Relaxed structures: amorphous SiO2/HfO2 with an oxide layer of 50% Pa and 50% Ti

Each slab has the added oxide between SiO2 below and HfO2 above. Learned potentials melted, quenched and relaxed it. DFT then relaxed only its middle, for up to 12 steps.

A slab (Hf24O114Pa4Si24Ti4), relaxed in r2SCAN:
170
Lattice="10.5 0 0 0 10.5 0 0 0 29" pbc="T T F"
O 6.755 5.609 5.119
O 3.919 6.022 5.109
O 9.316 6.219 5.126
O 10.026 8.776 5.125
O 8.464 3.611 5.293
O 1.366 6.71 5.291
O 8.96 0.891 5.508
Si 8.218 5.173 5.692
Si 10.4 7.28 5.693
O 2.693 2.35 5.806
Si 5.292 5.45 5.792
O 5.055 3.831 5.86
O 0.951 0.298 5.973
Si 9.948 10.167 5.975
Si 2.692 6.386 6.143
Si 8.991 2.382 6.212
O 4.995 1.237 6.5
Si 4.161 2.634 6.477
O 0.071 2.704 6.484
Si 1.38 1.749 6.571
O 3.12 7.67 7.037
O 5.299 9.043 7.111
O 2.547 5.173 7.236
O 5.401 6.365 7.159
O 8.339 5.241 7.311
O 10.437 7.407 7.324
O 9.418 9.768 7.473
Si 5.199 0.071 7.626
O 8.08 2.36 7.566
Si 4.609 7.704 7.694
O 3.86 3.095 7.999
O 1.715 1.569 8.134
O 6.625 0.3 8.334
Si 9.597 8.398 8.323
O 3.906 0.121 8.604
Si 3.162 4.442 8.564
O 8.208 7.57 8.592
Si 8.342 5.941 8.752
Si 7.646 1.452 8.861
Si 2.751 1.045 9.33
O 1.73 4.193 9.299
O 4.672 7.85 9.279
O 9.803 5.537 9.443
O 4.034 5.371 9.512
O 8.774 0.685 9.745
O 7.198 5.256 9.718
O 6.978 2.561 9.818
O 10.107 8.856 9.762
Si 0.46 4.657 10.16
O 3.446 2.148 10.349
Si 4.088 6.775 10.329
O 1.856 0.168 10.359
Si 6.838 3.933 10.655
O 2.616 7.308 10.744
Si 9.202 9.903 10.657
O 10.456 3.345 10.965
O 5.321 3.851 11.233
O 7.867 9.145 11.212
O 1.091 5.442 11.487
O 5.199 6.679 11.485
Si 4.081 2.883 11.664
O 10.201 10.344 11.846
Si 1.314 0.103 11.891
O 7.867 3.973 11.915
Si 1.631 6.928 11.995
O 0.233 7.649 12.317
O 2.943 3.715 12.487
Pa 6.489 8.045 12.459
O 4.829 9.191 12.503
O 1.432 1.5 12.704
O 4.693 1.769 12.691
O 2.188 9.562 12.752
Pa 0.806 3.453 12.922
O 2.603 6.968 13.303
O 9.438 2.612 13.75
Ti 8.016 3.979 13.729
O 7.053 5.794 13.678
Ti 3.456 8.631 13.677
O 10.047 5.348 13.825
O 8.03 8.691 13.961
Si 5.38 1.873 14.145
O 6.562 3.004 14.143
Hf 9.798 7.613 14.095
O 5.279 7.531 14.285
O 6.024 0.419 14.513
Si 5.907 6.121 14.82
O 4.636 5.106 15.012
O 0.707 8.602 15.01
O 4.283 2.33 15.293
O 1.047 3.332 15.288
O 3.624 9.375 15.345
Ti 7.614 10.246 15.264
O 9.512 10.478 15.347
Hf 9.806 1.946 15.835
O 8.688 3.863 15.779
Hf 10.249 5.106 15.885
O 9.497 6.872 15.932
Pa 3.284 4.013 16.139
O 7.737 1.488 16.196
O 6.737 6.255 16.158
O 1.94 5.674 16.268
O 6.882 9.33 16.517
Ti 0.319 9.529 16.544
O 0.964 0.751 16.804
Hf 4.886 9.649 16.817
O 5.394 1.014 17.743
O 5.273 4.314 17.665
O 9.58 2.338 17.818
O 5.207 7.815 17.75
Pa 7.066 2.713 17.859
O 0.036 4.793 17.887
O 0.884 7.943 17.863
O 9.674 9.829 17.979
Hf 6.843 6.503 18.083
O 2.752 4.238 18.255
Hf 1.532 6.089 18.308
O 7.864 4.778 18.372
O 3.546 9.611 18.4
Hf 0.516 1.076 18.886
O 8.164 7.641 18.866
O 2.452 1.441 19.04
Hf 9.945 8.272 19.349
Hf 4.269 0.913 19.467
Hf 9.482 4.142 19.502
Hf 4.334 4.614 19.461
O 3.095 6.455 19.511
Hf 4.311 8.115 19.511
O 7.926 2.686 19.647
O 5.632 6.245 19.839
O 5.191 2.783 19.855
O 0.19 6.282 19.909
O 0.355 2.8 20.006
O 0.526 9.875 20.037
O 5.426 9.757 20.052
O 4.355 1.039 21.62
O 9.605 1.044 21.618
O 4.359 4.54 21.621
O 9.608 4.545 21.619
O 4.361 8.045 21.623
O 9.612 8.037 21.621
O 1.63 1.039 21.814
O 6.879 1.04 21.817
O 1.633 4.54 21.816
O 6.883 4.541 21.815
O 1.638 8.039 21.814
O 6.886 8.038 21.816
Hf 0.516 2.79 22.101
Hf 5.765 2.791 22.104
Hf 0.518 6.29 22.105
Hf 5.769 6.289 22.105
Hf 0.518 9.788 22.101
Hf 5.766 9.788 22.105
Hf 3.101 1.038 23.203
Hf 8.35 1.04 23.202
Hf 3.101 4.537 23.204
Hf 8.353 4.54 23.204
Hf 3.104 8.038 23.206
Hf 8.355 8.039 23.204
O 1.952 2.787 23.63
O 4.392 2.789 23.573
O 7.202 2.791 23.631
O 9.643 2.792 23.57
O 1.954 6.29 23.634
O 4.396 6.287 23.574
O 7.206 6.289 23.633
O 9.646 6.289 23.576
O 1.954 9.787 23.63
O 4.396 9.79 23.578
O 7.204 9.788 23.631
O 9.645 9.792 23.569

A slab (Hf24O114Pa4Si24Ti4), relaxed in r2SCAN:
170
Lattice="10.5 0 0 0 10.5 0 0 0 29" pbc="T T F"
O 9.346 1.275 5.143
O 10.116 6.56 5.128
O 10.09 9.16 5.059
O 9.196 4.045 5.274
O 2.081 8.043 5.368
Si 0.441 7.893 5.64
O 7.469 5.895 5.809
Si 9.2 10.285 5.835
Si 9.087 5.543 5.92
O 7.614 9.796 5.931
O 4.703 9.292 5.958
O 5.853 1.203 6.125
Si 9.341 2.633 6.064
O 4.55 5.86 6.115
Si 3.198 8.731 6.44
Si 6.062 10.117 6.47
O 5.995 3.833 6.586
Si 6.083 5.442 6.582
O 8.076 2.392 7.043
O 0.166 2.857 6.966
O 2.293 9.936 7.035
Si 6.465 2.39 7.068
O 10.027 10.475 7.24
Si 3.392 6.002 7.316
O 0.282 7.858 7.282
O 1.754 5.787 7.383
O 9.614 5.577 7.496
O 3.493 7.612 7.593
Si 1.002 10.329 7.934
O 6.267 6.156 8.025
Si 0.398 6.431 8.092
O 6.15 9.936 8.086
O 3.85 4.76 8.286
O 1.461 1.271 8.515
Si 0.568 2.601 8.508
O 6.029 2.026 8.586
O 8.523 7.926 8.77
O 1.531 3.772 9.045
Si 7.195 6.992 9.127
O 9.735 2.813 9.346
O 0.468 9.448 9.259
Si 2.993 4.122 9.549
Si 5.467 9.446 9.503
O 0.245 6.861 9.625
Si 9.885 8.292 9.665
O 6.199 8.052 9.829
O 3.935 9.295 9.989
Si 6.474 1.675 10.092
O 7.681 5.869 10.184
O 3.604 2.807 10.313
O 5.761 0.276 10.459
O 7.995 1.429 10.454
O 2.828 5.248 10.713
Si 9.199 2.438 10.803
O 5.973 2.878 11.111
O 9.319 8.552 11.149
O 10.317 1.637 11.556
O 2.171 0.601 11.716
Si 4.444 2.654 11.708
O 8.725 3.704 11.676
O 5.211 5.731 11.664
Hf 3.896 10.052 11.917
Pa 7.218 5.158 12.088
Si 3.726 5.334 12.052
Si 0.809 0.798 12.464
O 5.557 9.155 12.62
O 4.505 1.389 12.699
O 3.901 3.816 12.714
Si 9.502 8.818 12.731
O 7.149 7.037 12.949
O 0.145 9.914 12.922
O 3.015 6.105 13.245
O 10.025 7.441 13.421
O 2.928 9.09 13.383
O 8.135 9.333 13.431
Si 6.697 8.509 13.485
O 6.621 3.798 13.768
O 0.889 1.633 13.88
O 8.743 5.351 14.358
Si 9.883 6.458 14.7
O 8.316 1.996 14.826
O 0.747 5.601 14.892
Ti 2.505 5.654 14.917
Ti 8.012 3.753 15.021
O 6.213 8.436 15.022
Ti 2.527 8.883 15.052
Pa 4.861 2.685 15.331
O 3.14 1.727 15.483
O 2.829 7.164 15.642
O 0.911 9.714 15.595
O 5.977 0.908 15.82
Pa 0.958 1.614 15.91
O 3.46 4.316 15.874
O 9.636 7.353 16.048
O 9.969 3.432 16.196
O 6.604 3.854 16.219
O 3.686 9.651 16.155
Ti 7.871 1.043 16.32
Hf 5.704 9.342 16.687
O 9.714 0.668 16.755
O 7.72 9.812 17.106
Pa 10.171 9.024 17.291
O 7.803 2.148 17.744
O 1.476 2.814 17.726
O 4.792 2.787 17.73
O 4.671 8.019 17.809
O 1.504 0.232 17.915
O 1.383 5.342 17.949
O 1.502 8.127 17.881
Hf 10.199 4.155 18.065
O 8.325 5.077 18.075
O 4.803 0.07 18.173
O 4.874 5.29 18.153
Hf 6.508 4.029 18.309
Hf 3.134 4.138 18.252
Hf 3.136 9.367 18.364
O 9.805 7.808 19.013
O 6.762 7.75 19.275
O 10.008 2.661 19.374
Hf 1.295 1.483 19.493
Hf 4.873 1.459 19.533
Hf 1.377 6.728 19.469
Hf 4.969 6.854 19.462
Hf 8.25 1.278 19.564
Hf 8.274 6.561 19.554
O 3.084 2.663 19.655
O 6.528 2.697 19.776
O 3.124 7.901 19.798
O 10.006 0.172 19.882
O 2.975 5.37 19.924
O 10.168 5.426 19.948
O 3.011 0.15 20.005
O 6.653 0.187 20.036
O 6.575 5.341 20.01
O 1.315 1.313 21.635
O 4.827 1.308 21.639
O 8.326 1.313 21.637
O 1.31 6.561 21.632
O 4.826 6.558 21.634
O 8.314 6.563 21.635
O 1.315 4.037 21.826
O 4.818 4.032 21.823
O 8.316 4.036 21.828
O 1.321 9.288 21.821
O 4.823 9.285 21.827
O 8.322 9.286 21.832
Hf 3.067 5.151 22.113
Hf 6.567 5.155 22.118
Hf 10.065 5.156 22.116
Hf 3.072 10.404 22.118
Hf 6.574 10.403 22.121
Hf 10.071 10.408 22.119
Hf 1.316 2.571 23.217
Hf 4.819 2.57 23.218
Hf 8.319 2.57 23.218
Hf 1.318 7.821 23.212
Hf 4.821 7.817 23.215
Hf 8.32 7.818 23.219
O 3.069 1.279 23.586
O 6.575 1.28 23.59
O 10.072 1.279 23.592
O 3.067 3.72 23.643
O 6.564 3.721 23.647
O 10.066 3.722 23.645
O 3.068 6.528 23.577
O 6.569 6.528 23.591
O 10.065 6.529 23.587
O 3.069 8.968 23.643
O 6.569 8.97 23.649
O 10.074 8.971 23.645

A slab (Hf24O114Pa4Si24Ti4), relaxed in r2SCAN:
170
Lattice="10.5 0 0 0 10.5 0 0 0 29" pbc="T T F"
O 8.869 8.301 5.049
O 10.175 5.834 5.171
O 0.759 0.532 5.307
O 6.502 7.397 5.297
O 6.655 10.052 5.299
O 6.299 2.237 5.436
O 0.396 3.266 5.352
O 8.28 4 5.451
O 0.887 8.255 5.611
Si 10.03 7.358 5.737
Si 7.415 8.677 5.694
Si 9.808 4.388 5.845
O 5.803 4.938 5.848
Si 6.811 3.659 6.042
Si 0.844 1.93 6.157
Si 6.358 0.833 6.281
Si 0.954 9.727 6.293
Si 6.037 6.415 6.492
O 2.39 1.992 6.72
O 4.859 0.7 6.997
O 2.43 9.941 6.961
O 4.779 7.23 7.134
O 7.738 0.859 7.179
O 9.678 7.114 7.3
O 7.6 8.695 7.336
O 10.159 9.803 7.314
Si 3.263 0.778 7.431
O 10.222 1.77 7.357
O 9.866 4.404 7.46
O 6.827 3.411 7.639
O 7.197 6.24 7.65
Si 9.21 0.554 7.826
Si 8.287 7.394 8.069
O 2.878 5.903 8.201
O 4.265 3.652 8.458
O 1.627 3.787 8.546
Si 3.914 7.117 8.477
Si 5.813 3.314 8.893
Si 0.116 4.248 8.853
O 3.184 0.872 9.027
Si 2.993 4.489 8.962
O 3.065 8.29 9.211
O 5.95 1.79 9.402
O 9.057 0.416 9.465
O 5.098 6.839 9.562
O 0 5.665 9.681
O 8.445 7.345 9.67
O 10.135 3.086 9.854
O 6.179 4.382 10.028
O 6.098 9.623 10.171
Si 5.937 0.69 10.586
Si 2.949 0.804 10.621
O 3.034 4.753 10.561
Si 9.304 6.266 10.596
Ti 5.735 7.903 10.832
Si 2.806 8.403 10.836
O 1.908 1.961 11.026
Si 8.851 0.552 11.097
O 8.426 5.005 11.092
O 2.234 9.899 11.051
Si 0.454 2.686 11.211
O 4.452 0.918 11.296
O 7.307 0.987 11.44
Si 6.829 4.979 11.375
O 1.903 7.184 11.4
O 4.213 8.309 11.665
O 9.895 1.593 11.799
O 6.516 6.536 11.767
O 9.788 7.1 11.871
O 9.134 9.634 11.862
O 0.824 4.079 11.985
Ti 2.136 5.453 11.976
O 6.274 4.032 12.563
Si 9.476 8.381 12.81
O 3.72 5.515 12.957
O 8.197 7.996 13.781
O 0.225 8.525 13.847
O 2.748 3.154 13.917
Pa 4.701 4.058 13.964
O 1.304 5.695 14.123
O 8.45 5.068 14.218
O 10.375 3.145 14.334
O 5.127 2.06 14.512
O 7.862 2.364 14.474
Si 8.886 3.58 14.713
Ti 1.434 3.993 14.747
O 5.919 5.653 15.151
Hf 1.126 7.464 15.215
O 3.1 7.546 15.173
Pa 7.939 6.751 15.426
Ti 6.51 1.784 15.547
O 3.421 4.789 16.038
O 6.406 0.049 16.094
O 10.028 6.352 16.197
Hf 4.421 6.623 16.206
O 8.881 3.78 16.36
O 6.192 7.77 16.471
O 8.629 8.697 16.615
O 1.212 3.733 16.663
O 1.192 8.773 16.818
O 6.197 3.009 16.872
Pa 6.723 9.411 17.737
Pa 10.035 4.659 17.807
O 3.87 7.721 17.851
Hf 10.037 9.554 17.893
O 8.372 0.504 18.025
Hf 2.764 4.29 17.969
O 7.896 5.843 17.965
O 1.178 0.464 18.093
O 1.473 5.91 18.066
O 4.749 5.281 18.154
O 4.53 10.358 18.248
Hf 6.581 4.195 18.402
Hf 2.657 9.321 18.41
O 3.287 2.565 18.914
O 8.496 3.405 18.977
O 0.871 3.486 19.133
O 8.673 8.598 19.122
O 0.764 8.641 19.252
O 6.225 7.939 19.396
O 6.149 2.677 19.619
Hf 4.571 6.781 19.644
Hf 4.669 1.271 19.666
Hf 1.286 1.623 19.669
Hf 8.084 1.563 19.702
Hf 8.002 6.888 19.746
Hf 1.329 6.853 19.833
O 9.911 5.935 20.009
O 6.502 0.242 20.13
O 3.023 8.083 20.066
O 2.847 0.301 20.199
O 9.947 0.747 20.166
O 2.942 5.455 20.161
O 6.41 5.496 20.206
O 1.164 1.484 21.841
O 4.668 1.479 21.84
O 8.172 1.483 21.845
O 4.67 6.73 21.85
O 8.175 6.732 21.849
O 1.168 6.735 21.853
O 1.171 4.207 22.049
O 4.667 4.203 22.039
O 8.172 4.206 22.044
O 1.172 9.454 22.041
O 4.673 9.452 22.035
O 8.176 9.455 22.038
Hf 2.922 0.069 22.321
Hf 6.424 0.07 22.324
Hf 9.923 0.074 22.327
Hf 2.92 5.321 22.336
Hf 6.42 5.32 22.33
Hf 9.922 5.324 22.337
Hf 1.169 2.732 23.431
Hf 4.668 2.732 23.426
Hf 8.17 2.734 23.431
Hf 1.172 7.988 23.436
Hf 4.673 7.986 23.431
Hf 8.175 7.986 23.431
O 2.918 1.439 23.792
O 6.419 1.439 23.797
O 9.92 1.441 23.802
O 2.922 6.693 23.807
O 6.425 6.69 23.802
O 9.921 6.694 23.811
O 2.922 3.88 23.864
O 6.416 3.881 23.854
O 9.919 3.883 23.863
O 2.925 9.135 23.854
O 6.423 9.133 23.852
O 9.923 9.137 23.859

A slab (Hf24O114Pa4Si24Ti4), relaxed in r2SCAN:
170
Lattice="10.5 0 0 0 10.5 0 0 0 29" pbc="T T F"
O 4.819 0.511 5.076
O 2.461 5.691 5.24
O 5.513 8.206 5.228
O 1.726 8.403 5.343
O 7.354 10.024 5.344
O 10.147 10.12 5.316
O 2.208 0.648 5.404
O 3.628 3.132 5.43
O 5.112 5.533 5.417
O 7.657 6.452 5.381
O 10.402 6.494 5.61
Si 5.764 9.775 5.671
Si 3.611 1.467 5.753
Si 3.704 4.766 5.843
Si 6.106 6.777 5.82
Si 1.202 9.896 5.823
Si 1.471 6.856 5.877
Si 8.765 9.824 6.161
Si 8.962 6.721 6.352
O 8.879 8.307 6.757
O 5.441 9.821 7.278
O 8.666 0.412 7.35
O 3.866 1.414 7.353
O 6.324 6.992 7.425
O 1.096 9.805 7.427
O 8.414 3.063 7.498
O 3.632 4.993 7.463
O 1.766 6.825 7.486
O 8.94 5.704 7.631
Si 7.987 1.631 8.147
Si 5.03 0.634 8.17
O 6.371 1.542 8.22
Si 3.048 6.274 8.308
Si 8.961 4.293 8.428
O 4.09 7.516 8.506
O 0.04 3.918 8.789
Si 5.672 7.319 8.861
Si 1.508 10.032 8.928
O 1.556 0.922 9.561
O 7.86 4.354 9.61
O 2.295 5.496 9.557
O 4.473 0.449 9.664
O 8.533 1.527 9.674
O 5.898 6.01 9.749
O 1.861 8.692 9.683
O 6.18 8.51 9.866
Si 1.111 4.419 10.011
Si 6.988 5.247 10.651
O 1.767 3.14 10.769
O 6.289 1.931 10.949
Si 5.012 0.988 11.136
Si 7.886 1.777 11.144
O 0.2 5.121 11.163
O 3.996 8.051 11.177
Si 2.508 8.651 11.227
Si 5.503 8.627 11.372
Ti 1.841 1.455 11.544
O 8.109 6.025 11.526
O 6.017 4.531 11.73
O 2.441 10.13 11.776
O 0.119 0.982 11.852
O 8.491 3.074 11.884
O 5.478 10.143 11.883
O 3.88 1.761 11.978
O 8.125 0.501 12.117
O 1.589 7.612 12.051
O 6.183 7.784 12.573
Si 9.564 0.228 12.799
Pa 9.353 4.784 12.755
O 9.721 9.104 12.859
Si 5.846 4.619 13.328
Ti 0.547 8.037 13.434
O 1.972 1.763 13.554
O 5.231 3.226 13.826
O 4.889 5.889 13.804
Ti 3.789 2.119 14.005
O 10.406 3.596 13.979
O 7.307 4.898 14.036
Si 5.42 7.46 13.988
O 0.091 6.363 14.2
O 9.708 0.845 14.294
O 4.287 8.567 14.268
O 1.441 9.093 14.503
O 2.931 3.38 15.168
O 4.219 0.836 15.259
Hf 1.055 2.524 15.26
O 6.457 7.42 15.255
Si 0.054 5.939 15.809
Pa 3.023 9.41 15.802
Ti 8.871 0.907 15.942
O 3.09 6.904 15.915
O 7.032 1.011 15.951
Hf 7.172 5.748 16.02
O 9.091 5.332 16.053
O 1.684 0.769 16.262
O 5.617 4.615 16.269
O 1.021 4.7 16.342
O 9.967 2.199 16.636
Pa 3.619 5.108 16.574
O 0.3 7.294 16.628
O 9.617 10.165 16.922
Pa 5.487 1.242 17.34
O 4.548 9.408 17.304
O 4.026 2.828 17.654
O 7.311 6.572 17.911
O 1.974 9.468 18.031
Hf 0.514 0.711 18.086
O 6.808 2.565 18.106
O 4.648 6.439 18.062
O 6.929 9.809 18.213
O 1.433 2.664 18.27
O 2.077 5.989 18.339
Hf 5.892 8.077 18.39
Hf 0.708 7.821 18.523
Hf 0.559 4.486 18.565
O 9.16 4.135 18.986
O 9.342 1.221 19.247
O 4.262 0.898 19.338
O 10.094 6.361 19.288
O 10.078 9.242 19.251
Hf 3.091 2.68 19.558
Hf 7.944 2.67 19.7
Hf 8.176 5.99 19.68
Hf 3.149 9.754 19.744
Hf 8.259 9.937 19.707
O 4.072 4.395 19.818
Hf 3.475 6.256 19.786
O 4.53 8.19 19.879
O 1.755 0.795 20.076
O 7.257 7.92 20.091
O 1.544 4.268 20.242
O 1.957 7.905 20.183
O 7.006 0.935 20.31
O 7.015 4.469 20.268
O 2.97 2.668 21.838
O 2.966 6.167 21.837
O 2.972 9.681 21.839
O 8.223 2.668 21.856
O 8.218 6.172 21.855
O 8.227 9.678 21.856
O 0.441 2.668 22.042
O 5.697 2.67 22.048
O 0.438 6.167 22.039
O 5.692 6.172 22.042
O 0.443 9.67 22.044
O 5.698 9.673 22.047
Hf 1.558 0.92 22.324
Hf 6.812 0.921 22.341
Hf 1.554 4.418 22.322
Hf 6.808 4.421 22.338
Hf 1.553 7.919 22.32
Hf 6.807 7.921 22.339
Hf 4.217 2.67 23.429
Hf 9.475 2.666 23.439
Hf 4.216 6.169 23.426
Hf 9.472 6.166 23.438
Hf 4.22 9.673 23.427
Hf 9.477 9.668 23.439
O 2.927 0.925 23.8
O 8.181 0.92 23.817
O 2.923 4.421 23.795
O 8.177 4.419 23.812
O 2.924 7.922 23.789
O 8.178 7.921 23.812
O 0.124 0.917 23.859
O 5.367 0.92 23.861
O 0.12 4.417 23.857
O 5.363 4.423 23.856
O 0.12 7.914 23.854
O 5.362 7.92 23.858

A slab (Hf24O114Pa4Si24Ti4), relaxed in r2SCAN:
170
Lattice="10.5 0 0 0 10.5 0 0 0 29" pbc="T T F"
O 3.032 5.545 5.208
O 1.016 7.548 5.242
O 3.666 2.724 5.285
O 10.329 9.98 5.433
O 8.821 7.913 5.509
O 6.169 8.656 5.633
O 4.324 0.111 5.669
O 1.853 0.997 5.816
O 9.912 2.078 5.929
O 6.963 6.157 5.873
Si 2.386 6.914 5.89
O 3.54 8.05 5.871
Si 10.304 8.427 5.911
Si 3.625 4.202 5.974
Si 3.38 1.358 6.136
Si 7.364 7.682 6.177
Si 4.714 9.126 6.214
Si 0.332 0.782 6.252
O 5.187 4.408 6.342
O 7.902 3.769 6.361
O 10.488 4.592 6.653
Si 6.7 4.818 6.719
Si 9.413 3.357 6.797
O 2.556 3.998 7.198
O 1.871 6.428 7.374
O 10.494 8.426 7.542
Si 1.29 4.928 7.61
O 3.558 1.579 7.743
O 7.48 7.823 7.776
O 4.841 9.188 7.815
O 0.295 0.471 7.855
O 6.757 5.049 8.33
O 9.469 2.91 8.357
Si 10.331 9.633 8.631
O 4.723 3.605 8.957
O 0.93 4.565 9.117
O 8.803 9.721 9.064
Si 4.067 2.107 9.169
Si 7.693 8.562 9.193
Si 4.992 9.678 9.366
Si 10 3.923 9.522
Si 5.605 4.864 9.459
O 4.904 0.779 9.63
O 4.671 6.194 9.56
O 9.02 5.169 9.762
O 6.484 9.373 9.799
O 0.697 9.246 9.942
O 2.178 7.07 10.176
O 7.951 7.445 10.309
O 4.107 8.709 10.335
O 2.97 2.239 10.357
Si 3.748 7.122 10.535
O 10.209 3.191 10.9
O 6.287 4.55 10.886
Si 8.92 6.323 10.887
Si 1.074 7.996 10.918
O 10.337 6.986 11.21
Si 3.072 2.254 11.978
O 3.868 6.513 12.045
O 9.729 1.109 12.189
O 8.253 5.674 12.222
Si 0.009 2.522 12.297
O 1.599 8.549 12.348
O 3.921 3.562 12.434
Si 6.919 4.727 12.355
O 1.57 2.31 12.549
O 3.728 0.894 12.613
O 7.28 3.354 13.102
Ti 3.62 5.165 13.287
O 9.419 9.17 13.341
O 5.879 5.484 13.376
Si 9.448 0.26 13.508
O 9.928 3.409 13.54
O 1.863 4.996 13.505
O 5.416 9.132 13.791
Ti 4.123 10.346 14.03
Hf 0.705 8.625 14.116
O 8.121 0.88 14.252
O 0.064 6.778 14.282
Ti 0.224 5.01 14.383
O 0.276 0.38 14.494
Ti 8.136 3.267 14.763
Pa 5.77 7.131 14.821
O 3.941 6.406 14.87
O 2.797 9.469 14.945
O 7.539 8.025 15.009
O 5.13 1.001 15.177
O 3.857 3.512 15.347
O 8.737 4.815 15.371
Pa 7.198 10.057 15.729
Si 5.005 2.503 15.851
O 6.498 3.173 15.926
O 0.753 4.29 15.957
O 9.168 2.463 16.117
O 0.817 8.433 16.215
Hf 0.092 1.096 16.426
O 2.028 1.678 16.408
O 5.543 8.762 16.383
O 9.164 9.998 16.517
Pa 2.442 3.548 17.266
Pa 2.564 9.035 17.272
O 4.668 2.343 17.472
Hf 9.469 4.249 17.501
O 6.91 0.276 17.719
O 9.782 6.398 17.662
Hf 9.819 8.393 17.815
O 7.517 5.246 17.863
O 4.301 4.853 17.989
O 7.712 8.233 18.02
O 0.765 10.306 17.967
O 4.112 10.285 18.032
O 0.132 2.374 18.12
O 4.037 7.714 18.219
Hf 6.156 3.794 18.319
O 0.943 4.659 18.321
O 8.049 2.861 18.522
Hf 5.804 8.952 18.472
O 1.391 7.866 18.605
O 2.571 2.405 19.211
Hf 7.875 6.57 19.439
Hf 4.167 1.208 19.488
Hf 7.59 1.188 19.49
Hf 0.607 6.237 19.543
Hf 4.327 6.189 19.525
Hf 0.838 1.117 19.553
O 5.856 2.354 19.744
O 6.014 7.483 19.788
O 9.55 7.774 19.768
O 9.418 0.349 19.909
O 5.997 5.014 19.984
O 9.373 5.115 19.969
O 5.938 10.325 20.011
O 2.504 5.542 20.077
O 2.48 10.479 20.05
O 0.704 1.114 21.657
O 4.211 1.116 21.652
O 7.714 1.11 21.661
O 0.701 6.361 21.658
O 4.21 6.361 21.654
O 7.706 6.36 21.657
O 0.705 3.837 21.846
O 4.208 3.839 21.847
O 7.705 3.833 21.847
O 0.709 9.089 21.849
O 4.213 9.091 21.837
O 7.715 9.086 21.849
Hf 2.455 4.957 22.139
Hf 5.959 4.957 22.141
Hf 9.454 4.956 22.139
Hf 2.462 10.208 22.136
Hf 5.965 10.209 22.136
Hf 9.462 10.209 22.147
Hf 0.707 2.372 23.238
Hf 4.209 2.374 23.236
Hf 7.707 2.372 23.242
Hf 0.706 7.623 23.238
Hf 4.209 7.626 23.231
Hf 7.708 7.621 23.239
O 2.463 1.084 23.603
O 5.959 1.085 23.605
O 9.462 1.083 23.618
O 2.456 6.336 23.604
O 5.959 6.335 23.61
O 9.456 6.332 23.61
O 2.456 3.525 23.666
O 5.957 3.526 23.671
O 9.455 3.524 23.667
O 2.462 8.775 23.66
O 5.957 8.776 23.661
O 9.459 8.774 23.674
